Relaxed structures: Si0.5Ge0.375Sn0.125/Si0.03125Ge0.96875 on Ge(001)

Each layer is strained to the substrate's lattice, and an alloy is one quasirandom cell.

A superlattice of the two layers (Ge65Si24Sn7), relaxed in r2SCAN:
96
Lattice="7.9903 0 0 0 7.9903 0 0 0 33.8341" pbc="T T T"
Ge 7.896 0.06 0.62
Ge 4.082 0.029 0.678
Ge 0.009 3.952 0.696
Si 3.972 3.98 0.731
Si 6.013 0.152 2.057
Ge 5.972 3.861 2.061
Ge 1.997 3.991 2.155
Sn 1.969 7.983 2.169
Si 6.012 1.978 3.548
Sn 6.095 6.029 3.456
Si 1.872 5.89 3.599
Ge 1.989 2.082 3.681
Ge 4.058 2.006 5.022
Si 7.943 2.011 4.957
Si 0.069 5.978 5.06
Sn 3.916 5.993 5.068
Si 0.012 0.035 6.324
Si 7.953 3.962 6.319
Si 3.995 0.102 6.491
Si 4.041 3.902 6.481
Si 6.038 0.009 7.72
Si 1.962 0.054 7.715
Ge 1.958 3.947 7.709
Si 6.042 3.995 7.716
Ge 1.891 6.026 9.048
Si 6.105 5.981 8.996
Ge 1.955 1.972 9.146
Ge 6.038 2.021 9.102
Ge 3.996 2.038 10.517
Si 7.986 2.005 10.478
Sn 4.048 5.966 10.518
Si 7.937 5.989 10.457
Ge 7.892 0.025 11.79
Ge 0.001 3.97 11.839
Ge 4.106 0.11 11.974
Si 3.979 3.895 12.023
Si 6.058 0.149 13.303
Ge 6.016 3.848 13.291
Ge 1.957 3.974 13.364
Sn 1.945 7.977 13.381
Sn 6.105 6.016 14.69
Si 6.066 1.975 14.79
Si 1.862 5.878 14.807
Ge 1.946 2.073 14.899
Ge 4.053 2.005 16.18
Si 7.955 1.985 16.243
Si 0.079 5.986 16.294
Sn 3.906 5.968 16.271
Si 0.024 0.006 17.583
Ge 7.979 3.971 17.628
Ge 3.986 0.105 17.699
Ge 4.019 3.874 17.734
Ge 1.95 0.046 19.046
Ge 6.051 0.006 19.013
Ge 1.979 3.938 19.068
Ge 6.024 3.975 19.094
Ge 1.995 5.991 20.418
Ge 6.002 6.004 20.449
Ge 1.962 1.988 20.517
Ge 6.032 1.973 20.48
Ge 3.991 5.997 21.847
Ge 4.005 1.984 21.862
Ge 7.983 1.989 21.93
Ge 0.009 5.992 21.858
Ge 3.999 3.994 23.271
Ge 7.987 4.007 23.292
Ge 0 7.97 23.297
Ge 3.995 7.983 23.275
Ge 1.996 3.998 24.694
Ge 5.993 4.002 24.7
Ge 2.002 7.985 24.686
Ge 5.988 7.981 24.692
Ge 1.99 1.989 26.096
Ge 5.997 1.992 26.103
Ge 1.993 6.001 26.101
Ge 5.993 5.998 26.108
Ge 0.003 1.966 27.532
Ge 3.988 1.995 27.5
Ge 3.991 5.999 27.494
Ge 7.989 6.027 27.525
Ge 0.006 4.003 28.902
Ge 3.981 4.006 28.89
Ge 3.994 7.985 28.908
Si 7.984 7.987 28.927
Ge 6.005 0.001 30.312
Ge 2 4.019 30.319
Ge 5.982 4.001 30.275
Ge 1.977 7.975 30.299
Ge 2.007 1.998 31.678
Ge 5.972 2.029 31.695
Ge 5.985 5.969 31.707
Ge 1.997 6.002 31.766
Ge 0.006 2.025 33.047
Ge 3.975 2.041 33.125
Ge 7.956 5.983 33.146
Ge 4.021 5.963 33.172
